Relaxed structures from a DFT study of one CO2 molecule in porous organosilicate glass (SiCOH) with two methyl groups to three Si (modelled as Si27C18O45H54)

They can include metastable forms, forms that only their symmetry keeps from distorting, and reference structures, such as a clean host or a free molecule. Many lattices were held, and may come from another functional. Learned potentials proposed many of the starting structures, and made any amorphous part.

A cell of the film with one added CO2 (19 C, 54 H, 47 O and 27 Si atoms), relaxed in r2SCAN+rVV10:
147
Lattice="12.5733 0.129 0.0919 0.1428 13.7754 0.4231 0.101 0.4051 12.913" pbc="T T T"
Si 7.821 1.113 0.289
C 9.575 1.643 0.301
O 2.658 4.617 0.286
O 0.203 2.307 0.524
H 9.847 5.6 0.637
Si 1.907 5.961 0.769
O 0.511 8.868 0.773
O 6.885 2.322 0.859
O 0.319 5.64 0.98
H 9.936 1.807 1.32
Si 5.338 2.562 1.282
O 2.888 10.68 1.312
O 6.204 11.465 1.348
H 10.371 4.075 1.371
Si 11.549 8.781 1.356
C 10.184 5.134 1.569
O 2.263 1.196 1.678
Si 10.136 11.42 1.737
O 7.755 13.598 1.666
H 5.423 4.966 1.802
Si 0.78 1.775 1.931
O 4.842 1.229 2.09
O 11.003 10.101 2.087
Si 11.706 5.959 2.175
H 3.691 6.881 2.204
H 9.372 5.209 2.299
C 2.635 6.622 2.327
O 8.644 11.216 2.305
Si 7.317 12.179 2.304
C 5.21 4.049 2.36
O 11.458 7.557 2.399
O 10.839 12.698 2.409
Si 3.459 0.547 2.558
O 12.43 0.745 2.642
H 2.095 7.528 2.621
O 3.694 12.735 2.742
H 4.203 4.134 2.778
Si 3.039 11.247 2.816
H 8.144 2.864 2.967
O 0.851 2.998 2.989
H 2.55 5.9 3.145
H 5.929 3.982 3.18
H 5.054 9.95 3.354
O 1.545 11.348 3.461
O 12.193 5.378 3.622
Si 11.429 13.544 3.636
C 4.079 10.111 3.823
O 10.092 0.634 3.877
H 3.585 9.139 3.923
O 3.189 0.85 4.122
C 8.197 2.737 4.052
O 11.007 3.099 4.136
Si 12.43 3.862 4.127
C 6.791 12.384 4.051
H 5.874 12.966 4.153
H 7.382 2.066 4.348
H 8.032 3.716 4.516
H 6.655 11.419 4.547
Si 9.824 2.076 4.577
H 7.596 12.916 4.573
H 4.243 10.51 4.829
O 12.063 12.582 4.768
Si 0.905 11.685 4.923
Si 2.598 0.283 5.531
O 0.517 3.75 5.505
H 12.521 9.611 5.464
O 1.94 12.668 5.703
O 6.142 5.247 5.799
O 5.057 3.181 5.928
C 5.599 4.215 5.861
C 0.608 10.168 5.912
O 1.54 1.374 6.091
H 1.545 9.644 6.124
O 9.867 1.897 6.185
H 4.942 13.219 6.587
Si 0.885 2.713 6.717
H 12.708 10.542 6.96
H 4.405 0.89 7.095
H 10.234 4.869 7.087
H 9.138 12.994 7.088
C 4.133 13.74 7.111
H 2.987 3.755 7.405
O 12.081 2.422 7.56
Si 10.454 2.477 7.59
H 10.803 12.714 7.595
C 2.03 3.542 7.891
H 8.777 4.248 7.881
C 9.87 4.2 7.875
C 9.761 12.68 7.931
H 3.814 13.108 7.943
H 1.613 4.49 8.245
H 9.515 11.641 8.174
O 9.934 1.486 8.757
H 2.231 2.918 8.769
H 10.229 4.585 8.834
H 1.595 12.331 9.148
H 0.457 13.695 9.086
H 10.563 7.999 9.226
H 2.178 13.994 9.34
Si 9.49 13.758 9.397
C 1.357 13.31 9.578
H 5.073 1.518 9.665
O 7.905 13.856 9.744
H 12.487 3.664 9.891
H 4.503 4.205 9.931
H 4.769 13.576 10.023
C 5.097 0.572 10.217
H 3.337 5.518 10.183
C 10.307 7.85 10.279
H 9.222 7.942 10.383
H 10.592 6.83 10.556
C 4.097 4.901 10.672
O 10.281 13.181 10.697
H 11.122 3.101 10.858
C 12.103 3.58 10.911
O 10.744 10.587 10.926
H 4.908 5.561 10.996
H 4.492 0.694 11.122
O 0.223 8.776 11.133
Si 6.965 13.883 11.073
H 11.983 4.589 11.322
Si 11.168 9.068 11.34
Si 1.12 13.218 11.4
H 6.957 9.331 11.517
O 0.609 0.902 11.561
O 2.222 2.982 11.597
Si 10.912 12.044 11.627
O 7.45 1.187 11.688
O 7.035 12.404 11.753
Si 0.693 2.488 11.866
O 2.435 10.032 11.9
O 12.486 12.318 11.875
Si 3.388 3.992 12.105
O 2.458 12.666 12.144
O 4.704 11.311 12.234
Si 1.365 8.893 12.285
O 2.125 7.475 12.478
C 7.03 9.688 12.549
Si 3.149 11.291 12.637
H 9.798 2.982 12.658
Si 6.259 11.349 12.709
H 10.317 1.289 12.755
O 4.547 3.134 12.848
H 8.088 9.722 12.827
O 10.78 8.853 12.925
O 10.155 12.048 13.053
H 6.533 8.959 13.196

A cell of the film with one added CO2 (19 C, 54 H, 47 O and 27 Si atoms), relaxed in r2SCAN+rVV10:
147
Lattice="12.5733 0.129 0.0919 0.1428 13.7754 0.4231 0.101 0.4051 12.913" pbc="T T T"
O 2.643 4.636 0.244
Si 7.798 1.129 0.29
C 9.553 1.655 0.282
O 0.185 2.301 0.507
H 9.825 5.621 0.645
Si 1.892 5.978 0.727
O 0.493 8.884 0.739
O 6.872 2.33 0.893
O 0.308 5.651 0.958
H 9.929 1.815 1.297
Si 5.317 2.547 1.302
Si 11.537 8.797 1.339
O 2.872 10.648 1.282
O 6.178 11.477 1.32
H 10.36 4.093 1.365
C 10.174 5.151 1.57
O 7.747 13.598 1.649
O 2.239 1.181 1.66
Si 10.116 11.432 1.728
Si 0.76 1.77 1.915
O 4.82 1.176 2.046
H 5.474 4.912 1.976
H 3.692 6.908 2.131
O 10.995 10.118 2.072
Si 11.704 5.974 2.162
H 9.372 5.22 2.311
C 2.636 6.656 2.269
O 8.618 11.207 2.274
Si 7.297 12.179 2.279
C 5.132 3.981 2.439
O 11.46 7.573 2.384
O 10.791 12.71 2.429
Si 3.432 0.516 2.53
O 12.405 0.746 2.631
H 2.104 7.571 2.554
H 4.079 4.105 2.71
O 3.646 12.704 2.722
Si 3.011 11.208 2.791
H 8.106 2.81 2.958
O 0.839 2.997 2.967
H 2.557 5.948 3.1
H 5.04 9.934 3.324
H 5.707 3.827 3.356
O 1.514 11.288 3.435
O 12.2 5.389 3.604
Si 11.413 13.548 3.647
C 4.065 10.083 3.795
O 10.098 0.641 3.921
H 3.583 9.105 3.898
C 8.18 2.729 4.046
C 6.771 12.379 4.027
O 3.18 0.83 4.096
O 10.991 3.12 4.108
Si 12.422 3.869 4.104
H 5.853 12.958 4.131
H 7.377 2.063 4.385
H 8.008 3.726 4.467
H 6.637 11.413 4.521
Si 9.816 2.101 4.58
H 7.575 12.912 4.55
H 4.226 10.487 4.8
O 12.063 12.574 4.757
Si 0.891 11.648 4.899
Si 2.567 0.255 5.494
O 0.508 3.743 5.484
H 12.471 9.598 5.465
O 1.956 12.617 5.66
C 0.576 10.146 5.902
O 1.462 1.323 6.014
H 1.504 9.605 6.11
O 9.858 1.971 6.194
O 6.662 5.114 6.357
H 4.928 13.278 6.592
Si 0.883 2.683 6.674
C 6.256 4.061 6.656
O 5.849 3.007 6.957
H 12.689 10.534 6.953
H 4.322 0.932 7.093
H 10.197 4.904 7.093
H 9.095 13.063 7.077
C 4.09 13.768 7.102
H 3.056 3.622 7.289
O 12.092 2.436 7.561
Si 10.466 2.516 7.603
H 10.761 12.755 7.565
C 2.105 3.456 7.807
C 9.919 4.245 7.923
C 9.722 12.731 7.911
H 3.784 13.125 7.93
H 8.834 4.303 8.049
H 9.465 11.692 8.143
H 1.749 4.426 8.169
H 2.305 2.827 8.681
O 9.937 1.519 8.76
H 10.379 4.641 8.833
H 1.605 12.334 9.133
H 0.468 13.699 9.062
H 10.51 8.005 9.222
H 2.187 13.997 9.334
Si 9.473 13.796 9.39
H 5.059 1.546 9.604
C 1.363 13.313 9.562
O 7.893 13.911 9.743
H 12.522 3.663 9.868
H 4.473 4.145 9.904
H 4.75 13.606 9.999
H 3.333 5.483 10.145
C 5.073 0.614 10.18
C 10.259 7.862 10.277
H 9.175 7.955 10.387
C 4.091 4.865 10.636
H 10.545 6.843 10.558
O 10.261 13.198 10.682
H 11.138 3.151 10.838
C 12.133 3.602 10.888
H 4.918 5.519 10.932
O 10.699 10.602 10.919
H 4.459 0.757 11.076
O 0.183 8.794 11.103
Si 6.936 13.928 11.06
H 12.042 4.619 11.288
Si 11.128 9.083 11.328
Si 1.107 13.22 11.38
O 0.587 0.904 11.537
H 6.974 9.38 11.464
O 2.233 2.957 11.605
Si 10.891 12.06 11.612
O 7.401 1.227 11.691
O 7.002 12.444 11.73
O 12.471 12.318 11.84
Si 0.693 2.486 11.853
O 2.408 10.042 11.855
Si 3.388 3.99 12.093
O 2.438 12.671 12.14
Si 1.335 8.907 12.245
O 4.684 11.313 12.204
O 2.09 7.485 12.428
C 7.033 9.724 12.502
H 9.773 2.996 12.641
Si 3.129 11.288 12.61
H 10.287 1.3 12.725
Si 6.239 11.372 12.677
H 8.088 9.767 12.79
O 4.553 3.162 12.857
O 10.755 8.867 12.917
O 10.152 12.081 13.046
H 6.541 8.978 13.135

A cell of the film with one added CO2 (19 C, 54 H, 47 O and 27 Si atoms), relaxed in r2SCAN+rVV10:
147
Lattice="12.5733 0.129 0.0919 0.1428 13.7754 0.4231 0.101 0.4051 12.913" pbc="T T T"
Si 7.824 1.111 0.288
C 9.577 1.645 0.313
O 2.657 4.615 0.293
O 0.202 2.315 0.53
H 9.847 5.629 0.656
O 6.885 2.321 0.849
Si 1.91 5.961 0.776
O 0.529 8.875 0.781
O 0.322 5.649 0.991
H 9.928 1.815 1.335
Si 5.345 2.58 1.28
O 2.898 10.697 1.304
O 6.217 11.449 1.348
H 10.368 4.099 1.382
Si 11.568 8.794 1.369
C 10.185 5.157 1.585
O 2.266 1.209 1.679
H 5.423 4.997 1.725
Si 10.153 11.432 1.741
O 7.749 13.596 1.663
Si 0.783 1.787 1.936
O 4.843 1.271 2.122
O 11.027 10.119 2.096
Si 11.713 5.974 2.19
H 3.695 6.887 2.21
C 5.244 4.096 2.319
H 9.376 5.232 2.318
C 2.64 6.622 2.334
O 8.659 11.219 2.302
Si 7.326 12.172 2.302
O 11.476 7.573 2.417
O 10.841 12.715 2.417
Si 3.463 0.562 2.56
H 2.097 7.526 2.631
O 12.434 0.759 2.653
O 3.723 12.756 2.716
H 4.253 4.184 2.776
Si 3.053 11.274 2.804
H 8.156 2.89 2.968
O 0.854 3.011 2.992
H 5.998 4.062 3.109
H 2.561 5.898 3.151
H 5.051 9.954 3.355
O 1.561 11.4 3.446
O 12.199 5.39 3.635
Si 11.434 13.558 3.646
C 4.077 10.131 3.82
O 10.098 0.646 3.89
H 3.57 9.166 3.925
C 6.8 12.376 4.05
O 3.171 0.832 4.124
C 8.199 2.748 4.051
O 11.011 3.112 4.146
Si 12.435 3.872 4.135
H 5.875 12.944 4.15
H 7.386 2.067 4.329
H 8.021 3.718 4.529
H 6.679 11.411 4.548
Si 9.825 2.09 4.584
H 7.598 12.921 4.569
H 4.243 10.534 4.825
O 12.069 12.591 4.772
Si 0.912 11.691 4.914
H 12.546 9.597 5.366
Si 2.592 0.277 5.541
O 0.527 3.755 5.511
O 4.864 3.182 5.705
C 5.435 4.202 5.737
O 1.937 12.655 5.732
O 6.005 5.221 5.776
C 0.614 10.142 5.851
O 1.536 1.372 6.097
H 1.552 9.62 6.064
O 9.857 1.916 6.193
H 4.936 13.211 6.596
Si 0.887 2.714 6.723
H 12.693 10.478 6.897
H 4.417 0.906 7.073
H 10.229 4.88 7.102
H 9.157 13 7.086
C 4.135 13.749 7.115
H 2.989 3.746 7.422
O 12.078 2.427 7.56
Si 10.452 2.488 7.598
H 10.825 12.736 7.59
C 2.03 3.536 7.903
C 9.875 4.21 7.894
H 8.782 4.26 7.915
C 9.783 12.689 7.927
H 3.822 13.139 7.965
H 9.549 11.647 8.165
H 1.615 4.485 8.255
O 9.936 1.492 8.763
H 2.223 2.911 8.782
H 10.247 4.594 8.848
H 1.574 12.372 9.122
H 0.447 13.745 9.099
H 10.571 7.979 9.251
H 2.173 14.027 9.338
Si 9.504 13.758 9.397
C 1.349 13.344 9.574
H 5.086 1.5 9.657
O 7.918 13.844 9.742
H 12.483 3.647 9.892
H 4.526 4.202 9.951
H 4.778 13.559 10.037
C 5.11 0.56 10.219
H 3.345 5.508 10.176
C 10.313 7.843 10.306
H 9.228 7.939 10.406
H 10.595 6.825 10.595
C 4.103 4.9 10.68
O 10.298 13.182 10.695
H 11.12 3.07 10.853
C 12.095 3.561 10.911
O 10.748 10.586 10.933
H 4.904 5.569 11.011
H 4.509 0.694 11.125
O 0.23 8.778 11.144
Si 6.98 13.875 11.073
H 11.961 4.569 11.319
Si 11.175 9.069 11.355
Si 1.13 13.221 11.396
H 6.968 9.324 11.508
O 0.618 0.895 11.584
O 2.217 2.986 11.598
Si 10.927 12.045 11.627
O 7.464 1.184 11.683
O 7.055 12.397 11.758
Si 0.692 2.485 11.873
O 2.45 10.027 11.901
O 12.505 12.31 11.866
Si 3.385 3.992 12.11
O 2.477 12.664 12.118
O 4.72 11.307 12.228
Si 1.376 8.895 12.292
O 2.132 7.474 12.485
C 7.038 9.676 12.542
Si 3.163 11.293 12.627
H 9.802 2.982 12.668
Si 6.274 11.34 12.707
H 10.326 1.291 12.776
H 8.095 9.701 12.828
O 4.542 3.128 12.851
O 10.792 8.864 12.943
O 10.177 12.06 13.056
H 6.531 8.948 13.183

A cell of the film with one added CO2 (19 C, 54 H, 47 O and 27 Si atoms), relaxed in r2SCAN+rVV10:
147
Lattice="12.5733 0.129 0.0919 0.1428 13.7754 0.4231 0.101 0.4051 12.913" pbc="T T T"
Si 7.83 1.103 0.278
C 9.583 1.635 0.311
O 2.646 4.601 0.295
H 6.447 8.539 0.313
O 0.193 2.315 0.526
H 9.834 5.602 0.639
O 6.884 2.315 0.821
Si 1.898 5.947 0.78
O 0.514 8.861 0.784
O 0.307 5.634 0.984
Si 5.34 2.564 1.248
H 9.931 1.802 1.334
O 2.895 10.68 1.318
H 10.347 4.077 1.381
Si 11.551 8.777 1.364
O 6.208 11.458 1.353
C 10.168 5.138 1.574
O 2.258 1.205 1.667
Si 10.149 11.42 1.745
O 7.753 13.597 1.665
H 5.45 4.971 1.754
Si 0.775 1.783 1.93
O 4.839 1.24 2.067
O 11.008 10.097 2.096
Si 11.694 5.956 2.179
H 3.68 6.852 2.228
C 5.23 4.058 2.317
H 9.356 5.223 2.303
C 2.622 6.596 2.345
O 8.652 11.217 2.3
Si 7.323 12.176 2.304
O 11.454 7.553 2.407
O 10.851 12.688 2.434
Si 3.458 0.559 2.543
O 12.429 0.752 2.644
H 2.084 7.503 2.643
H 4.227 4.154 2.744
O 3.696 12.746 2.733
Si 3.05 11.255 2.819
H 8.142 2.847 2.957
O 0.847 3.003 2.992
H 5.957 3.982 3.129
H 2.531 5.869 3.158
H 5.07 9.964 3.357
O 1.559 11.353 3.47
O 12.178 5.376 3.626
Si 11.441 13.545 3.653
C 4.096 10.123 3.825
O 10.097 0.626 3.894
H 3.603 9.151 3.925
C 8.191 2.727 4.043
O 3.192 0.869 4.106
O 11.002 3.094 4.14
Si 12.422 3.862 4.13
C 6.799 12.383 4.052
H 5.874 12.954 4.151
H 7.375 2.06 4.343
H 8.025 3.709 4.499
Si 9.817 2.072 4.581
H 6.675 11.419 4.552
H 7.598 12.928 4.57
H 4.259 10.523 4.832
O 12.092 12.6 4.788
Si 0.932 11.695 4.936
Si 2.608 0.307 5.52
O 0.507 3.759 5.509
O 6.093 5.501 5.523
H 12.539 9.628 5.488
C 5.542 4.486 5.703
O 1.983 12.671 5.708
O 4.994 3.47 5.888
C 0.634 10.182 5.93
O 1.522 1.377 6.067
H 1.57 9.653 6.136
O 9.847 1.903 6.19
H 4.954 13.268 6.605
Si 0.875 2.712 6.713
H 0.17 10.431 6.89
H 4.434 1.004 7.013
H 10.224 4.87 7.107
H 9.176 12.98 7.085
C 4.154 13.828 7.102
H 2.984 3.73 7.413
O 12.07 2.417 7.554
Si 10.444 2.475 7.594
H 10.841 12.72 7.597
C 2.023 3.525 7.893
H 8.768 4.241 7.899
C 9.862 4.196 7.891
C 9.799 12.671 7.929
H 3.846 13.258 7.981
H 1.614 4.476 8.247
H 9.566 11.628 8.168
O 9.93 1.479 8.76
H 2.212 2.897 8.771
H 10.221 4.576 8.852
H 1.631 12.373 9.138
H 0.472 13.721 9.097
H 10.57 7.991 9.235
Si 9.507 13.742 9.396
H 2.188 14.041 9.364
C 1.376 13.34 9.586
H 5.09 1.484 9.657
O 7.919 13.814 9.736
H 12.476 3.631 9.885
H 4.451 4.239 9.907
H 4.779 13.543 10.044
C 5.115 0.546 10.222
H 3.29 5.547 10.198
C 10.313 7.843 10.288
H 9.228 7.934 10.391
H 10.599 6.823 10.566
C 4.058 4.923 10.665
O 10.301 13.176 10.699
H 11.111 3.048 10.841
C 12.084 3.543 10.902
O 10.747 10.581 10.934
H 4.873 5.579 10.986
H 4.518 0.682 11.13
O 0.227 8.769 11.144
Si 6.984 13.853 11.069
H 11.944 4.552 11.309
Si 11.172 9.062 11.349
Si 1.136 13.213 11.405
H 6.965 9.302 11.542
O 0.614 0.884 11.592
O 2.206 2.98 11.59
Si 10.93 12.039 11.63
O 7.482 1.159 11.674
O 7.05 12.377 11.757
Si 0.683 2.477 11.87
O 2.442 10.018 11.912
O 12.509 12.299 11.861
Si 3.371 3.993 12.095
O 2.477 12.655 12.139
O 4.716 11.29 12.24
Si 1.368 8.884 12.298
O 2.125 7.464 12.493
C 7.041 9.668 12.57
Si 3.16 11.28 12.642
H 9.814 2.971 12.667
Si 6.269 11.33 12.718
H 10.331 1.278 12.776
O 4.544 3.134 12.816
H 8.1 9.706 12.845
O 10.782 8.85 12.934
O 10.184 12.057 13.061

A cell of the film with one added CO2 (19 C, 54 H, 47 O and 27 Si atoms), relaxed in r2SCAN+rVV10:
147
Lattice="13.3844 -0.1208 0.0651 -0.1024 13.5384 -0.6705 0.1121 -0.6492 11.4552" pbc="T T T"
O 4.837 8.979 -0.148
C 0.877 7.939 0.17
C 7.539 11.931 0.164
O 10.365 12.152 0.187
H 11.29 5.284 0.29
H 0.464 6.928 0.251
H 2.714 0.263 0.381
O 6.111 4.786 0.356
H 0.1 8.658 0.447
H 7.546 10.852 0.351
Si 8.498 2.012 0.519
Si 11.826 11.528 0.517
H 1.841 12.408 0.464
H 6.611 12.34 0.58
C 2.606 13.175 0.61
H 3.579 12.679 0.671
O 12.233 1.35 0.791
O 5.09 1.584 0.913
H 1.696 8.013 0.888
Si 9.02 12.722 0.917
O 9.089 0.804 1.408
O 11.714 10.186 1.399
O 12.691 12.631 1.35
O 7.884 3.155 1.485
H 1.756 10.486 1.515
Si 6.712 4.266 1.778
Si 12.743 0.72 2.186
H 8.22 6.139 2.189
H 2.84 9.261 2.179
C 2.3 10.182 2.414
O 0.839 1.384 2.48
Si 4.98 1.993 2.484
H 11.106 7.34 2.45
H 9.627 8.311 2.484
O 9.098 12.373 2.497
O 5.518 3.529 2.624
H 3.045 10.956 2.625
Si 2.303 0.705 2.721
C 7.396 5.67 2.735
O 3.41 1.892 2.903
H 6.628 6.428 2.913
C 10.59 8.147 2.981
Si 11.58 9.695 2.954
H 7.043 0.845 3.194
O 11.706 1.141 3.348
H 5.614 -0.153 3.538
C 6.003 0.872 3.533
O 13.065 9.428 3.538
H 7.779 5.336 3.703
O 10.847 10.87 3.807
Si 1.194 9.967 3.876
H 2.097 5.403 4.011
H 10.388 7.811 4.002
Si 9.698 12.013 3.964
O 2.23 -0.117 4.133
H 4.8 8.315 4.2
H 3.553 4.549 4.536
H 6.006 1.232 4.567
H 4.673 10.022 4.648
Si 1.11 12.944 4.635
H 7.861 10.545 4.674
H 1.956 3.819 4.767
C 2.511 4.761 4.797
O 1.783 8.803 4.846
O 1.152 11.34 4.751
Si 11.792 0.715 4.929
C 4.64 9.001 5.039
O 13.097 -0.241 5.051
C 8.346 11.444 5.067
H 7.581 12.221 5.166
O 10.484 -0.19 5.275
H 12.274 7.558 5.502
H 3.441 2.451 5.747
H 12.723 2.84 5.672
H 5.472 8.879 5.74
Si 3.041 8.617 5.868
C 11.924 2.177 6.023
H 4.223 11.973 6.007
H 4.43 1.046 6.135
H 11.001 2.761 6.065
H 8.728 11.217 6.068
Si 2.344 5.62 6.409
O 3.052 7.082 6.367
C 12.346 7.905 6.537
H 12.966 8.806 6.538
H 5.617 12.956 6.504
C 3.832 1.852 6.571
O 1.659 0.023 6.717
O 0.762 5.796 6.752
C 4.935 12.16 6.818
H 11.341 8.173 6.879
H 12.185 1.873 7.042
H 5.524 11.249 6.962
O 2.818 9.581 7.149
H 4.485 2.487 7.177
H 11.709 12.012 7.214
H 9.752 0.764 7.415
Si 2.492 1.107 7.586
O 3.088 4.811 7.621
Si 13.056 6.592 7.607
H 11.227 10.398 7.763
O 1.434 2.216 8.138
O 11.836 5.626 8.112
C 11.505 11.4 8.1
H 8.357 1.54 8.191
H 7.416 3.905 8.228
C 9.269 0.963 8.376
O 0.818 10.738 8.365
Si 4.08 12.62 8.385
Si 2.314 10.159 8.561
H 10.65 11.835 8.627
H 8.963 0.004 8.808
O 0.412 7.365 8.843
O 3.121 0.298 8.853
O 10.726 3.348 8.949
O 5.349 8.609 9.021
O 3.328 11.33 9.03
Si 3.28 4.997 9.22
Si 12.975 11.328 9.2
C 7.491 4.231 9.27
Si 11.783 4.535 9.316
H 7.629 5.318 9.261
O 13.28 3.907 9.405
Si 10.383 1.865 9.522
Si 1.125 3.008 9.517
O 2.81 6.478 9.64
O 0.075 12.931 9.613
O 11.795 1.072 9.696
H 8.389 3.793 9.704
O 4.812 4.806 9.661
O 2.291 9.019 9.713
Si 1.613 7.547 9.922
O 2.413 3.859 9.986
O 5.291 -0.402 10.125
O 5.506 2.27 10.077
Si 5.977 3.836 10.229
C 5.134 8.467 10.161
H 7.624 11.444 10.537
O 12.657 10.494 10.577
O 0.761 1.928 10.663
Si 12.961 0.71 10.752
H 10.18 5.541 10.847
Si 5.835 0.899 10.889
C 11.251 5.314 10.899
O 7.445 0.759 11.016
O 9.73 2.02 11.014
H 11.782 6.249 11.099

A cell of the film with one added CO2 (19 C, 54 H, 47 O and 27 Si atoms), relaxed in r2SCAN+rVV10:
147
Lattice="13.3844 -0.1208 0.0651 -0.1024 13.5384 -0.6705 0.1121 -0.6492 11.4552" pbc="T T T"
H 11.674 6.847 -0.278
C 0.888 7.985 0.229
C 7.543 11.925 0.158
O 10.369 12.121 0.165
H 2.701 0.258 0.339
O 6.183 4.741 0.335
H 0.413 7 0.298
H 7.552 10.842 0.317
H 11.474 5.198 0.359
H 1.842 12.408 0.446
Si 8.521 1.998 0.532
H 0.15 8.74 0.514
Si 11.834 11.514 0.505
H 6.62 12.323 0.594
H 3.579 12.695 0.638
C 2.603 13.183 0.577
O 12.227 1.331 0.737
O 5.041 1.643 0.839
Si 9.032 12.7 0.907
H 1.708 8.006 0.951
O 12.687 12.632 1.332
O 9.12 0.781 1.403
O 0.909 4.586 1.448
C 2.044 4.867 1.415
O 3.172 5.173 1.397
O 11.726 10.181 1.403
O 7.927 3.133 1.517
H 1.818 10.499 1.545
Si 6.747 4.244 1.777
Si 12.734 0.724 2.143
H 8.238 6.13 2.2
H 2.867 9.255 2.232
O 0.829 1.395 2.43
Si 4.959 2.001 2.424
H 11.092 7.35 2.471
H 9.622 8.333 2.531
C 2.338 10.186 2.454
O 9.12 12.345 2.486
O 5.549 3.508 2.618
Si 2.293 0.726 2.676
C 7.407 5.66 2.733
H 3.09 10.949 2.682
O 3.383 1.935 2.841
H 6.63 6.414 2.891
C 10.592 8.163 3.009
Si 11.597 9.7 2.961
H 6.988 0.782 3.107
O 11.702 1.157 3.304
H 5.538 -0.206 3.39
C 5.943 0.811 3.433
O 13.086 9.418 3.531
H 7.773 5.335 3.712
O 10.894 10.892 3.817
Si 1.197 9.992 3.893
H 10.409 7.831 4.035
Si 9.729 12.022 3.958
O 2.23 -0.089 4.091
H 1.891 5.373 4.112
H 4.739 8.303 4.155
H 5.939 1.127 4.481
H 3.415 4.558 4.502
Si 1.118 12.992 4.607
H 4.69 10.001 4.656
H 7.919 10.537 4.704
O 1.117 11.388 4.722
Si 11.785 0.769 4.894
H 1.861 3.783 4.871
C 2.394 4.738 4.851
O 1.77 8.855 4.904
C 4.632 8.97 5.017
O 13.115 -0.145 5.056
C 8.389 11.453 5.077
O 10.497 -0.162 5.248
H 7.612 12.218 5.163
H 12.636 2.942 5.592
H 12.296 7.548 5.557
H 3.501 2.432 5.684
H 5.485 8.797 5.681
Si 3.046 8.614 5.887
C 11.864 2.256 5.959
H 10.918 2.804 5.994
H 4.197 11.981 5.983
H 8.779 11.253 6.081
H 4.527 1.085 6.169
O 3.036 7.07 6.352
C 3.885 1.885 6.548
Si 2.315 5.618 6.46
H 5.619 12.929 6.467
C 12.339 7.913 6.587
H 12.946 8.823 6.588
O 1.719 0.044 6.682
C 4.92 12.15 6.787
O 0.749 5.814 6.853
H 11.323 8.17 6.902
H 5.489 11.226 6.925
H 12.138 1.981 6.982
H 4.493 2.57 7.145
O 2.894 9.554 7.197
H 11.724 11.883 7.163
H 9.706 0.81 7.393
Si 2.539 1.137 7.551
O 3.098 4.827 7.656
Si 13.044 6.624 7.691
H 11.188 10.32 7.805
O 1.471 2.246 8.083
C 11.506 11.329 8.083
H 8.326 1.577 8.206
H 7.39 4.007 8.173
O 11.821 5.67 8.21
C 9.238 0.993 8.364
O 0.836 10.694 8.358
Si 4.09 12.635 8.362
Si 2.345 10.153 8.587
H 10.673 11.823 8.592
H 8.937 0.027 8.784
O 3.154 0.334 8.829
O 0.404 7.415 8.914
O 10.723 3.358 8.963
O 3.322 11.365 9.025
C 7.491 4.3 9.222
H 7.618 5.387 9.249
Si 12.98 11.278 9.179
Si 3.277 4.996 9.261
O 13.285 3.884 9.377
Si 11.79 4.524 9.363
Si 10.374 1.866 9.511
Si 1.13 2.989 9.482
O 11.783 1.056 9.648
H 8.406 3.855 9.615
O 0.057 12.896 9.564
O 4.805 4.801 9.703
O 2.776 6.459 9.695
O 2.325 9.031 9.754
O 5.575 2.275 10.002
O 2.407 3.836 10
Si 1.626 7.573 9.977
O 5.324 -0.392 10.08
Si 6.01 3.846 10.207
H 7.612 11.462 10.536
O 0.771 1.873 10.592
O 12.672 10.468 10.572
Si 12.952 0.679 10.697
Si 5.853 0.915 10.848
O 7.453 0.749 11.044
O 9.739 2.005 11.011
C 11.314 5.228 10.998
H 10.229 5.371 11.033
